Relaxed structures from a DFT study of an adlayer of atomic Cl on Al/Co-terminated CoAl(110)

They can include metastable forms and reference structures, such as a clean host or a free molecule. Learned potentials proposed many of the starting structures, and made any amorphous part.

A slab (Al32ClCo32), relaxed in rev-vdW-DF2 with the first 32 atoms held:
65
Lattice="9.8332 0 0 -3.2777 9.2708 0 0 0 22.5" pbc="T T F"
Al 0 0 6
Co 2.458 0 6
Al 4.917 0 6
Co 7.375 0 6
Co -0.819 2.318 6
Al 1.639 2.318 6
Co 4.097 2.318 6
Al 6.555 2.318 6
Al -1.639 4.635 6
Co 0.819 4.635 6
Al 3.278 4.635 6
Co 5.736 4.635 6
Co -2.458 6.953 6
Al 0 6.953 6
Co 2.458 6.953 6
Al 4.917 6.953 6
Co 0.819 1.159 8.007
Al 3.278 1.159 8.007
Co 5.736 1.159 8.007
Al 8.194 1.159 8.007
Al 0 3.477 8.007
Co 2.458 3.477 8.007
Al 4.917 3.477 8.007
Co 7.375 3.477 8.007
Co -0.819 5.794 8.007
Al 1.639 5.794 8.007
Co 4.097 5.794 8.007
Al 6.555 5.794 8.007
Al -1.639 8.112 8.007
Co 0.819 8.112 8.007
Al 3.278 8.112 8.007
Co 5.736 8.112 8.007
Al 0.005 0.005 10.046
Co 2.452 0 10.001
Co -0.81 2.322 10.009
Al 1.64 2.317 10.016
Co 4.095 2.324 10.001
Al 6.557 2.317 9.998
Co 0.818 4.625 10.009
Al 3.275 4.629 10.046
Co 5.729 4.636 9.998
Al 8.181 4.645 10.014
Co 2.464 6.945 9.995
Al 0.001 6.951 9.998
Al 4.919 6.952 10.011
Co 7.372 6.959 9.998
Al 1.651 9.262 10.017
Co 4.106 9.268 9.995
Co 5.785 1.172 11.931
Co 7.351 3.446 11.925
Co -0.798 5.827 11.925
Co 4.122 5.814 11.949
Co 0.824 8.062 11.931
Co 5.725 8.082 11.949
Co 0.917 1.181 12
Co 2.47 3.377 12
Al 3.386 1.082 12.074
Al 8.228 1.146 12.115
Al -0.096 3.545 12.108
Al 4.913 3.479 12.144
Al 1.662 5.767 12.115
Al 6.584 5.774 12.138
Al -1.642 8.114 12.144
Al 3.269 8.118 12.137
Cl 1.264 2.583 13.839

A slab (Al32ClCo32), relaxed in rev-vdW-DF2 with the first 32 atoms held:
65
Lattice="9.8332 0 0 -3.2777 9.2708 0 0 0 22.5" pbc="T T F"
Al 0 0 6
Co 2.458 0 6
Al 4.917 0 6
Co 7.375 0 6
Co -0.819 2.318 6
Al 1.639 2.318 6
Co 4.097 2.318 6
Al 6.555 2.318 6
Al -1.639 4.635 6
Co 0.819 4.635 6
Al 3.278 4.635 6
Co 5.736 4.635 6
Co -2.458 6.953 6
Al 0 6.953 6
Co 2.458 6.953 6
Al 4.917 6.953 6
Co 0.819 1.159 8.007
Al 3.278 1.159 8.007
Co 5.736 1.159 8.007
Al 8.194 1.159 8.007
Al 0 3.477 8.007
Co 2.458 3.477 8.007
Al 4.917 3.477 8.007
Co 7.375 3.477 8.007
Co -0.819 5.794 8.007
Al 1.639 5.794 8.007
Co 4.097 5.794 8.007
Al 6.555 5.794 8.007
Al -1.639 8.112 8.007
Co 0.819 8.112 8.007
Al 3.278 8.112 8.007
Co 5.736 8.112 8.007
Co 7.368 0.001 9.998
Al 9.82 0.01 10.014
Co -0.823 2.324 9.999
Al 1.64 2.316 9.999
Co 4.103 2.311 9.995
Al 6.558 2.316 10.011
Al -1.633 4.641 10.046
Co 0.813 4.636 10.002
Al 3.29 4.627 10.016
Co 5.745 4.633 9.996
Co -2.449 6.957 10.009
Al 0.002 6.953 10.017
Co 2.456 6.96 10.001
Al 4.919 6.953 9.999
Co -0.82 9.261 10.008
Al 1.636 9.265 10.045
Co 0.84 1.192 11.925
Co 5.76 1.179 11.949
Co 2.462 3.428 11.931
Co 7.364 3.447 11.949
Co 4.145 5.808 11.932
Co 5.712 8.082 11.925
Co -0.722 5.818 12.001
Co 0.83 8.015 12.001
Al 3.3 1.133 12.115
Al 8.222 1.139 12.139
Al -0.004 3.48 12.145
Al 4.907 3.483 12.138
Al 1.747 5.72 12.073
Al 6.588 5.782 12.116
Al 3.274 8.115 12.144
Al -1.734 8.181 12.106
Cl -0.371 7.218 13.841

A slab (Al32Cl3Co32), relaxed in rev-vdW-DF2 with the first 32 atoms held:
67
Lattice="9.8332 0 0 -3.2777 9.2708 0 0 0 22.5" pbc="T T F"
Al 0 0 6
Co 2.458 0 6
Al 4.917 0 6
Co 7.375 0 6
Co -0.819 2.318 6
Al 1.639 2.318 6
Co 4.097 2.318 6
Al 6.555 2.318 6
Al -1.639 4.635 6
Co 0.819 4.635 6
Al 3.278 4.635 6
Co 5.736 4.635 6
Co -2.458 6.953 6
Al 0 6.953 6
Co 2.458 6.953 6
Al 4.917 6.953 6
Co 0.819 1.159 8.007
Al 3.278 1.159 8.007
Co 5.736 1.159 8.007
Al 8.194 1.159 8.007
Al 0 3.477 8.007
Co 2.458 3.477 8.007
Al 4.917 3.477 8.007
Co 7.375 3.477 8.007
Co -0.819 5.794 8.007
Al 1.639 5.794 8.007
Co 4.097 5.794 8.007
Al 6.555 5.794 8.007
Al -1.639 8.112 8.007
Co 0.819 8.112 8.007
Al 3.278 8.112 8.007
Co 5.736 8.112 8.007
Co 2.449 0.006 10
Al 4.913 0.004 10.024
Co -0.812 2.316 10.017
Al 1.642 2.317 10.002
Co 4.099 2.319 10.008
Al 6.561 2.314 9.997
Co 0.823 4.628 9.999
Co 5.735 4.633 10.008
Al 8.19 4.638 10.024
Al -0.002 6.955 9.975
Co 2.467 6.952 9.999
Al 4.918 6.95 10.002
Co 7.366 6.96 10
Al -3.259 9.258 10.046
Co 4.101 9.264 10.017
Al 3.273 4.639 10.061
Co -0.755 5.864 11.92
Co 0.775 8.028 11.92
Al 8.325 1.067 12.023
Co 0.93 1.205 11.99
Co 5.775 1.251 11.983
Co 2.438 3.364 11.996
Co 7.301 3.409 11.983
Co 4.197 5.851 11.996
Co 5.73 7.992 11.99
Al 3.384 1.07 12.079
Al 4.832 3.536 12.081
Al -0.094 3.571 12.062
Al 6.674 5.724 12.079
Al 1.683 5.763 12.099
Al 3.158 8.169 12.062
Al -1.663 8.129 12.154
Cl 7.045 1.971 13.818
Cl 1.174 2.603 13.843
Cl 4.493 7.296 13.843

A slab (Al32Cl3Co32), relaxed in rev-vdW-DF2 with the first 32 atoms held:
67
Lattice="9.8332 0 0 -3.2777 9.2708 0 0 0 22.5" pbc="T T F"
Al 0 0 6
Co 2.458 0 6
Al 4.917 0 6
Co 7.375 0 6
Co -0.819 2.318 6
Al 1.639 2.318 6
Co 4.097 2.318 6
Al 6.555 2.318 6
Al -1.639 4.635 6
Co 0.819 4.635 6
Al 3.278 4.635 6
Co 5.736 4.635 6
Co -2.458 6.953 6
Al 0 6.953 6
Co 2.458 6.953 6
Al 4.917 6.953 6
Co 0.819 1.159 8.007
Al 3.278 1.159 8.007
Co 5.736 1.159 8.007
Al 8.194 1.159 8.007
Al 0 3.477 8.007
Co 2.458 3.477 8.007
Al 4.917 3.477 8.007
Co 7.375 3.477 8.007
Co -0.819 5.794 8.007
Al 1.639 5.794 8.007
Co 4.097 5.794 8.007
Al 6.555 5.794 8.007
Al -1.639 8.112 8.007
Co 0.819 8.112 8.007
Al 3.278 8.112 8.007
Co 5.736 8.112 8.007
Co 2.456 0.001 10.023
Co -0.808 2.309 9.999
Al 1.643 2.314 10.003
Co 4.092 2.315 10.002
Al 6.56 2.317 9.977
Al -1.633 4.635 10.027
Co 0.826 4.633 10.003
Co 5.729 4.638 9.994
Co -2.461 6.965 10.006
Al 0 6.954 9.996
Co 2.461 6.962 10.015
Al 4.913 6.951 10
Al 1.641 9.268 10.021
Co 4.097 9.259 10.007
Al 9.819 0.008 10.052
Al 3.289 4.627 10.057
Co 5.8 1.231 11.916
Co 7.335 3.405 11.927
Co 0.837 1.265 11.994
Co 2.372 3.412 11.995
Al 6.668 5.711 12.046
Co -0.716 5.843 11.984
Co 4.215 5.828 11.996
Co 0.803 8.004 11.975
Co 5.713 7.99 11.981
Al 3.413 1.088 12.062
Al 8.233 1.127 12.121
Al -0.098 3.535 12.077
Al 4.893 3.492 12.124
Al 1.751 5.726 12.052
Al -1.748 8.181 12.061
Al 3.18 8.197 12.11
Cl 2.078 1.97 13.843
Cl -0.413 7.283 13.83
Cl 4.521 7.236 13.855

A slab (Al32Cl3Co32), relaxed in rev-vdW-DF2 with the first 32 atoms held:
67
Lattice="9.8332 0 0 -3.2777 9.2708 0 0 0 22.5" pbc="T T F"
Al 0 0 6
Co 2.458 0 6
Al 4.917 0 6
Co 7.375 0 6
Co -0.819 2.318 6
Al 1.639 2.318 6
Co 4.097 2.318 6
Al 6.555 2.318 6
Al -1.639 4.635 6
Co 0.819 4.635 6
Al 3.278 4.635 6
Co 5.736 4.635 6
Co -2.458 6.953 6
Al 0 6.953 6
Co 2.458 6.953 6
Al 4.917 6.953 6
Co 0.819 1.159 8.007
Al 3.278 1.159 8.007
Co 5.736 1.159 8.007
Al 8.194 1.159 8.007
Al 0 3.477 8.007
Co 2.458 3.477 8.007
Al 4.917 3.477 8.007
Co 7.375 3.477 8.007
Co -0.819 5.794 8.007
Al 1.639 5.794 8.007
Co 4.097 5.794 8.007
Al 6.555 5.794 8.007
Al -1.639 8.112 8.007
Co 0.819 8.112 8.007
Al 3.278 8.112 8.007
Co 5.736 8.112 8.007
Al 0.004 0 10.024
Co 7.371 0 9.996
Co -0.816 2.33 10.013
Al 1.643 2.315 9.994
Co 4.107 2.322 10.01
Al 6.56 2.313 10.002
Co 0.809 4.628 10.012
Al 3.279 4.631 10.024
Co 5.74 4.622 10.005
Al 4.921 6.95 9.98
Co -2.444 6.954 10.005
Al 0.006 6.951 10.002
Co 2.457 6.957 9.996
Co -0.82 9.26 10.01
Al 8.186 4.641 10.056
Al 1.658 9.258 10.053
Co 4.171 5.844 11.924
Co 5.713 8.026 11.924
Al 3.409 1.066 12.027
Al 8.324 1.067 12.047
Co 0.946 1.192 11.974
Co 5.867 1.184 11.995
Co 2.47 3.346 11.974
Co 7.369 3.348 11.986
Al 1.769 5.703 12.047
Co -0.7 5.843 11.986
Co 0.839 7.98 11.995
Al -0.083 3.536 12.103
Al 4.839 3.545 12.11
Al 6.612 5.754 12.096
Al 3.275 8.114 12.149
Al -1.73 8.162 12.11
Cl 1.265 2.582 13.837
Cl 6.169 2.59 13.858
Cl -0.385 7.226 13.858

A slab (Al32Cl3Co32), relaxed in rev-vdW-DF2 with the first 32 atoms held:
67
Lattice="9.8332 0 0 -3.2777 9.2708 0 0 0 22.5" pbc="T T F"
Al 0 0 6
Co 2.458 0 6
Al 4.917 0 6
Co 7.375 0 6
Co -0.819 2.318 6
Al 1.639 2.318 6
Co 4.097 2.318 6
Al 6.555 2.318 6
Al -1.639 4.635 6
Co 0.819 4.635 6
Al 3.278 4.635 6
Co 5.736 4.635 6
Co -2.458 6.953 6
Al 0 6.953 6
Co 2.458 6.953 6
Al 4.917 6.953 6
Co 0.819 1.159 8.007
Al 3.278 1.159 8.007
Co 5.736 1.159 8.007
Al 8.194 1.159 8.007
Al 0 3.477 8.007
Co 2.458 3.477 8.007
Al 4.917 3.477 8.007
Co 7.375 3.477 8.007
Co -0.819 5.794 8.007
Al 1.639 5.794 8.007
Co 4.097 5.794 8.007
Al 6.555 5.794 8.007
Al -1.639 8.112 8.007
Co 0.819 8.112 8.007
Al 3.278 8.112 8.007
Co 5.736 8.112 8.007
Co 2.468 0.003 10.011
Co 7.377 0.012 10.011
Al 1.64 2.312 10.024
Co 4.101 2.305 10.005
Co 9.003 2.311 10.011
Al -1.633 4.633 10.002
Co 0.818 4.638 9.996
Al 3.282 4.632 9.979
Co 5.75 4.636 10.005
Co 7.375 6.942 10.011
Co 2.455 6.953 9.996
Al 4.922 6.954 10.024
Al -3.274 9.268 9.993
Al 1.643 9.266 10.002
Al 6.547 2.323 10.056
Al 0.018 6.94 10.054
Co 2.533 3.529 11.922
Co 4.073 5.706 11.922
Co 0.829 1.027 11.975
Co 5.73 1.031 11.986
Al 0.13 3.385 12.046
Co 7.493 3.525 11.987
Co -0.802 5.661 11.995
Al -1.508 8.018 12.028
Al 3.407 8.019 12.046
Co 0.951 8.139 11.996
Co 5.863 8.147 11.974
Al 3.199 1.228 12.108
Al 8.111 1.218 12.102
Al 4.974 3.435 12.095
Al 6.464 5.845 12.108
Al 1.635 5.797 12.15
Cl 9.457 0.266 13.839
Cl 4.531 0.272 13.857
Cl 7.808 4.907 13.856

A slab (Al32Cl4Co32), relaxed in rev-vdW-DF2 with the first 32 atoms held:
68
Lattice="9.8332 0 0 -3.2777 9.2708 0 0 0 22.5" pbc="T T F"
Al 0 0 6
Co 2.458 0 6
Al 4.917 0 6
Co 7.375 0 6
Co -0.819 2.318 6
Al 1.639 2.318 6
Co 4.097 2.318 6
Al 6.555 2.318 6
Al -1.639 4.635 6
Co 0.819 4.635 6
Al 3.278 4.635 6
Co 5.736 4.635 6
Co -2.458 6.953 6
Al 0 6.953 6
Co 2.458 6.953 6
Al 4.917 6.953 6
Co 0.819 1.159 8.007
Al 3.278 1.159 8.007
Co 5.736 1.159 8.007
Al 8.194 1.159 8.007
Al 0 3.477 8.007
Co 2.458 3.477 8.007
Al 4.917 3.477 8.007
Co 7.375 3.477 8.007
Co -0.819 5.794 8.007
Al 1.639 5.794 8.007
Co 4.097 5.794 8.007
Al 6.555 5.794 8.007
Al -1.639 8.112 8.007
Co 0.819 8.112 8.007
Al 3.278 8.112 8.007
Co 5.736 8.112 8.007
Co 2.458 0 10.008
Al 4.908 0.006 10.035
Co 7.375 0 10.01
Co -0.819 2.317 10.01
Al 1.639 2.317 9.994
Co 4.097 2.318 10.008
Al 6.555 2.318 9.995
Co 0.82 4.635 10.01
Al 3.287 4.629 10.035
Co 5.736 4.635 10.008
Al 8.185 4.642 10.035
Co -2.458 6.953 10.008
Al 0 6.953 9.994
Co 2.458 6.953 10.01
Al 4.917 6.953 9.994
Al -3.269 9.264 10.035
Al 8.311 1.077 12.022
Co 0.911 1.225 11.984
Co 5.768 1.267 11.985
Co 2.427 3.368 11.984
Co 7.283 3.41 11.984
Al -0.116 3.559 12.022
Al 1.756 5.711 12.022
Co -0.787 5.902 11.985
Co 4.189 5.86 11.985
Co 0.728 8.046 11.984
Co 5.704 8.003 11.984
Al 3.161 8.194 12.022
Al 3.374 1.091 12.083
Al 4.82 3.545 12.083
Al 6.652 5.726 12.083
Al -1.735 8.18 12.083
Cl 7.043 1.973 13.83
Cl 1.152 2.662 13.83
Cl 0.488 6.608 13.83
Cl 4.429 7.298 13.83

A slab (Al32Cl4Co32), relaxed in rev-vdW-DF2 with the first 32 atoms held:
68
Lattice="9.8332 0 0 -3.2777 9.2708 0 0 0 22.5" pbc="T T F"
Al 0 0 6
Co 2.458 0 6
Al 4.917 0 6
Co 7.375 0 6
Co -0.819 2.318 6
Al 1.639 2.318 6
Co 4.097 2.318 6
Al 6.555 2.318 6
Al -1.639 4.635 6
Co 0.819 4.635 6
Al 3.278 4.635 6
Co 5.736 4.635 6
Co -2.458 6.953 6
Al 0 6.953 6
Co 2.458 6.953 6
Al 4.917 6.953 6
Co 0.819 1.159 8.007
Al 3.278 1.159 8.007
Co 5.736 1.159 8.007
Al 8.194 1.159 8.007
Al 0 3.477 8.007
Co 2.458 3.477 8.007
Al 4.917 3.477 8.007
Co 7.375 3.477 8.007
Co -0.819 5.794 8.007
Al 1.639 5.794 8.007
Co 4.097 5.794 8.007
Al 6.555 5.794 8.007
Al -1.639 8.112 8.007
Co 0.819 8.112 8.007
Al 3.278 8.112 8.007
Co 5.736 8.112 8.007
Co 2.46 0.006 10.002
Co 7.376 0.01 10.012
Al 9.831 0.001 9.99
Al 1.637 2.317 10.037
Co 4.099 2.312 10.016
Al 6.562 2.313 10.032
Co 9.005 2.314 10.012
Al -1.634 4.635 9.993
Co 0.826 4.632 10.003
Al 3.285 4.63 9.996
Co 5.742 4.635 10.016
Al 0.009 6.947 10.041
Co 2.464 6.948 10.003
Co 7.37 6.949 10.002
Al 4.916 6.955 10.037
Al 1.641 9.267 9.993
Co 0.809 1.029 11.975
Co 5.72 1.035 11.976
Al 5.047 3.384 12.024
Co 7.486 3.533 11.976
Co 2.502 3.573 11.986
Co -0.829 5.674 11.988
Co 4.021 5.721 11.986
Al -1.522 8.029 12.022
Co 0.93 8.161 11.988
Co 5.855 8.166 11.975
Al 3.177 1.218 12.061
Al 8.101 1.225 12.108
Al 0.11 3.39 12.051
Al 1.561 5.85 12.079
Al 6.466 5.87 12.061
Al 3.396 8.037 12.051
Cl 4.504 0.332 13.842
Cl 3.774 4.284 13.831
Cl 7.744 4.913 13.842
Cl 9.453 0.269 13.855

A slab (Al32Cl4Co32), relaxed in rev-vdW-DF2 with the first 32 atoms held:
68
Lattice="9.8332 0 0 -3.2777 9.2708 0 0 0 22.5" pbc="T T F"
Al 0 0 6
Co 2.458 0 6
Al 4.917 0 6
Co 7.375 0 6
Co -0.819 2.318 6
Al 1.639 2.318 6
Co 4.097 2.318 6
Al 6.555 2.318 6
Al -1.639 4.635 6
Co 0.819 4.635 6
Al 3.278 4.635 6
Co 5.736 4.635 6
Co -2.458 6.953 6
Al 0 6.953 6
Co 2.458 6.953 6
Al 4.917 6.953 6
Co 0.819 1.159 8.007
Al 3.278 1.159 8.007
Co 5.736 1.159 8.007
Al 8.194 1.159 8.007
Al 0 3.477 8.007
Co 2.458 3.477 8.007
Al 4.917 3.477 8.007
Co 7.375 3.477 8.007
Co -0.819 5.794 8.007
Al 1.639 5.794 8.007
Co 4.097 5.794 8.007
Al 6.555 5.794 8.007
Al -1.639 8.112 8.007
Co 0.819 8.112 8.007
Al 3.278 8.112 8.007
Co 5.736 8.112 8.007
Co 2.454 0.01 10.008
Al 4.911 0.001 9.994
Co 7.37 0.01 10.008
Al 9.827 0.001 9.994
Co -0.819 2.318 10.021
Al 1.639 2.318 10.033
Co 4.097 2.318 10.021
Al 6.556 2.318 10.033
Al -1.633 4.634 9.994
Co 0.824 4.626 10.008
Al 3.284 4.634 9.994
Co 5.741 4.626 10.008
Co -2.458 6.953 9.999
Al 0 6.953 10.041
Co 2.458 6.953 9.999
Al 4.917 6.953 10.041
Co 0.787 1.046 11.976
Co 5.704 1.046 11.976
Co 2.491 3.589 11.976
Co 7.408 3.589 11.976
Co -0.918 5.738 11.988
Co 3.999 5.738 11.988
Al 1.539 5.858 12.049
Al 6.455 5.858 12.049
Al -1.538 8.048 12.049
Al 3.378 8.048 12.049
Co 0.918 8.168 11.988
Co 5.835 8.168 11.988
Al 3.163 1.231 12.065
Al 8.079 1.231 12.065
Al 0.116 3.404 12.065
Al 5.032 3.404 12.065
Cl 4.496 0.331 13.845
Cl 9.413 0.331 13.845
Cl -1.218 4.304 13.845
Cl 3.699 4.304 13.845

A slab (Al32Cl4Co32), relaxed in rev-vdW-DF2 with the first 32 atoms held:
68
Lattice="9.8332 0 0 -3.2777 9.2708 0 0 0 22.5" pbc="T T F"
Al 0 0 6
Co 2.458 0 6
Al 4.917 0 6
Co 7.375 0 6
Co -0.819 2.318 6
Al 1.639 2.318 6
Co 4.097 2.318 6
Al 6.555 2.318 6
Al -1.639 4.635 6
Co 0.819 4.635 6
Al 3.278 4.635 6
Co 5.736 4.635 6
Co -2.458 6.953 6
Al 0 6.953 6
Co 2.458 6.953 6
Al 4.917 6.953 6
Co 0.819 1.159 8.007
Al 3.278 1.159 8.007
Co 5.736 1.159 8.007
Al 8.194 1.159 8.007
Al 0 3.477 8.007
Co 2.458 3.477 8.007
Al 4.917 3.477 8.007
Co 7.375 3.477 8.007
Co -0.819 5.794 8.007
Al 1.639 5.794 8.007
Co 4.097 5.794 8.007
Al 6.555 5.794 8.007
Al -1.639 8.112 8.007
Co 0.819 8.112 8.007
Al 3.278 8.112 8.007
Co 5.736 8.112 8.007
Co -0.812 2.324 10.008
Al 1.645 2.314 9.993
Co 4.104 2.324 10.008
Al 6.561 2.314 9.993
Al -1.632 4.631 10.038
Co 0.816 4.626 10.008
Al 3.285 4.63 10.038
Co 5.733 4.627 10.008
Al 0.006 6.949 9.992
Al 4.922 6.949 9.993
Co -2.451 6.96 10.008
Co 2.466 6.959 10.008
Al -3.271 9.266 10.038
Co -0.823 9.262 10.008
Al 1.645 9.266 10.038
Co 4.094 9.261 10.008
Al 3.41 1.066 12.023
Al 8.326 1.066 12.021
Co 0.951 1.2 11.98
Co 5.865 1.2 11.98
Co 2.464 3.339 11.981
Co 7.38 3.341 11.98
Al 1.771 5.701 12.022
Al 6.688 5.701 12.023
Co -0.688 5.835 11.98
Co 4.229 5.835 11.981
Co 0.825 7.974 11.98
Co 5.742 7.974 11.98
Al -0.076 3.531 12.103
Al 4.842 3.53 12.104
Al -1.715 8.166 12.104
Al 3.201 8.165 12.103
Cl 1.261 2.584 13.854
Cl 6.179 2.584 13.854
Cl -0.377 7.22 13.853
Cl 4.539 7.221 13.854

A slab (Al32Cl6Co32), relaxed in rev-vdW-DF2 with the first 32 atoms held:
70
Lattice="9.8332 0 0 -3.2777 9.2708 0 0 0 22.5" pbc="T T F"
Al 0 0 6
Co 2.458 0 6
Al 4.917 0 6
Co 7.375 0 6
Co -0.819 2.318 6
Al 1.639 2.318 6
Co 4.097 2.318 6
Al 6.555 2.318 6
Al -1.639 4.635 6
Co 0.819 4.635 6
Al 3.278 4.635 6
Co 5.736 4.635 6
Co -2.458 6.953 6
Al 0 6.953 6
Co 2.458 6.953 6
Al 4.917 6.953 6
Co 0.819 1.159 8.007
Al 3.278 1.159 8.007
Co 5.736 1.159 8.007
Al 8.194 1.159 8.007
Al 0 3.477 8.007
Co 2.458 3.477 8.007
Al 4.917 3.477 8.007
Co 7.375 3.477 8.007
Co -0.819 5.794 8.007
Al 1.639 5.794 8.007
Co 4.097 5.794 8.007
Al 6.555 5.794 8.007
Al -1.639 8.112 8.007
Co 0.819 8.112 8.007
Al 3.278 8.112 8.007
Co 5.736 8.112 8.007
Al 1.645 2.308 10.029
Co 4.096 2.307 10.037
Al 6.561 2.308 10.029
Co 9.013 2.307 10.036
Al -1.617 4.629 10.001
Co 0.834 4.631 10.008
Al 3.299 4.629 10.001
Co 5.751 4.631 10.008
Al 0.007 6.95 9.97
Al 4.924 6.95 9.97
Co -2.451 6.954 9.994
Co 2.466 6.954 9.994
Co -0.825 9.269 10.028
Al 1.629 9.264 10.027
Co 4.092 9.269 10.028
Al 6.546 9.264 10.027
Co 2.596 3.424 11.93
Co 7.513 3.424 11.931
Co -0.675 5.784 11.893
Co 4.242 5.784 11.893
Co 0.861 7.952 11.927
Co 5.778 7.952 11.928
Co 0.89 1.072 11.966
Co 5.807 1.072 11.965
Al 0.083 3.458 12.098
Al 4.999 3.458 12.098
Al 1.773 5.721 12.06
Al 6.69 5.721 12.06
Al -1.664 8.096 12.075
Al 3.253 8.096 12.075
Al 3.309 1.111 12.158
Al 8.225 1.111 12.158
Cl -0.364 7.171 13.811
Cl 4.552 7.171 13.811
Cl -0.143 1.297 14.025
Cl 4.774 1.295 14.024
Cl 1.822 4.209 13.962
Cl 6.738 4.209 13.963

A slab (Al32Cl6Co32), relaxed in rev-vdW-DF2 with the first 32 atoms held:
70
Lattice="9.8332 0 0 -3.2777 9.2708 0 0 0 22.5" pbc="T T F"
Al 0 0 6
Co 2.458 0 6
Al 4.917 0 6
Co 7.375 0 6
Co -0.819 2.318 6
Al 1.639 2.318 6
Co 4.097 2.318 6
Al 6.555 2.318 6
Al -1.639 4.635 6
Co 0.819 4.635 6
Al 3.278 4.635 6
Co 5.736 4.635 6
Co -2.458 6.953 6
Al 0 6.953 6
Co 2.458 6.953 6
Al 4.917 6.953 6
Co 0.819 1.159 8.007
Al 3.278 1.159 8.007
Co 5.736 1.159 8.007
Al 8.194 1.159 8.007
Al 0 3.477 8.007
Co 2.458 3.477 8.007
Al 4.917 3.477 8.007
Co 7.375 3.477 8.007
Co -0.819 5.794 8.007
Al 1.639 5.794 8.007
Co 4.097 5.794 8.007
Al 6.555 5.794 8.007
Al -1.639 8.112 8.007
Co 0.819 8.112 8.007
Al 3.278 8.112 8.007
Co 5.736 8.112 8.007
Al 0 0.001 10.037
Co 2.454 0 10.028
Co -0.809 2.325 10.031
Al 1.65 2.319 10.016
Co 4.101 2.299 10.006
Al 6.575 2.304 10.012
Al -1.626 4.641 10.018
Co 0.823 4.629 9.999
Al 3.292 4.625 9.961
Co 5.755 4.638 10.006
Al 4.919 6.942 10.016
Co -2.46 6.957 10.028
Al -0.001 6.954 9.986
Co 2.466 6.952 9.999
Al 1.638 9.257 10.018
Co 4.094 9.259 10.031
Co 5.818 1.06 11.935
Co 7.497 3.432 11.936
Co 2.619 3.468 11.897
Co 4.158 5.647 11.898
Co -0.687 5.782 11.93
Co 0.875 7.991 11.93
Co 0.942 1.146 11.964
Al 5.043 3.388 12.022
Al 1.694 5.755 12.014
Co 5.791 8.001 11.963
Al 3.335 1.129 12.131
Al 8.248 1.121 12.086
Al 0.073 3.472 12.137
Al 6.603 5.751 12.131
Al 3.307 8.045 12.137
Al -1.665 8.131 12.099
Cl 2.948 4.868 13.809
Cl -0.349 7.199 13.823
Cl 4.805 1.381 13.994
Cl 0.342 2.013 14.013
Cl 6.85 4.278 13.992
Cl 4.778 8.294 14.011

A slab (Al32Cl6Co32), relaxed in rev-vdW-DF2 with the first 32 atoms held:
70
Lattice="9.8332 0 0 -3.2777 9.2708 0 0 0 22.5" pbc="T T F"
Al 0 0 6
Co 2.458 0 6
Al 4.917 0 6
Co 7.375 0 6
Co -0.819 2.318 6
Al 1.639 2.318 6
Co 4.097 2.318 6
Al 6.555 2.318 6
Al -1.639 4.635 6
Co 0.819 4.635 6
Al 3.278 4.635 6
Co 5.736 4.635 6
Co -2.458 6.953 6
Al 0 6.953 6
Co 2.458 6.953 6
Al 4.917 6.953 6
Co 0.819 1.159 8.007
Al 3.278 1.159 8.007
Co 5.736 1.159 8.007
Al 8.194 1.159 8.007
Al 0 3.477 8.007
Co 2.458 3.477 8.007
Al 4.917 3.477 8.007
Co 7.375 3.477 8.007
Co -0.819 5.794 8.007
Al 1.639 5.794 8.007
Co 4.097 5.794 8.007
Al 6.555 5.794 8.007
Al -1.639 8.112 8.007
Co 0.819 8.112 8.007
Al 3.278 8.112 8.007
Co 5.736 8.112 8.007
Co 2.455 0.008 10.031
Co 7.394 0.005 9.989
Al 1.629 2.325 10.033
Co 4.088 2.318 10.031
Al 6.548 2.305 10.014
Co 9.001 2.311 10.032
Al -1.621 4.623 10.014
Co 0.821 4.649 10.032
Al 3.283 4.635 10.014
Co 5.742 4.62 10.013
Co 2.46 6.934 9.989
Al 4.932 6.942 9.964
Co -2.442 6.953 10.013
Al 0.01 6.964 10.014
Al -3.276 9.266 10.014
Al 1.642 9.269 9.99
Co 5.785 1.049 11.936
Co 7.41 3.382 11.942
Co -0.719 5.793 11.941
Co 4.168 5.838 11.913
Co 5.718 8.031 11.913
Co 0.939 8.103 11.936
Co 0.857 1.071 11.962
Co 2.553 3.47 11.962
Al 6.665 5.717 12.002
Al 3.319 8.083 11.972
Al 3.234 1.19 12.097
Al 0.014 3.467 12.08
Al 4.933 3.465 12.12
Al -1.622 8.1 12.12
Al 8.217 1.103 12.155
Al 1.699 5.791 12.156
Cl 4.535 0.271 13.824
Cl 5.332 6.659 13.768
Cl -0.141 1.324 14.025
Cl 6.379 3.446 13.996
Cl 1.978 4.324 14.024
Cl -1.122 6.743 13.996
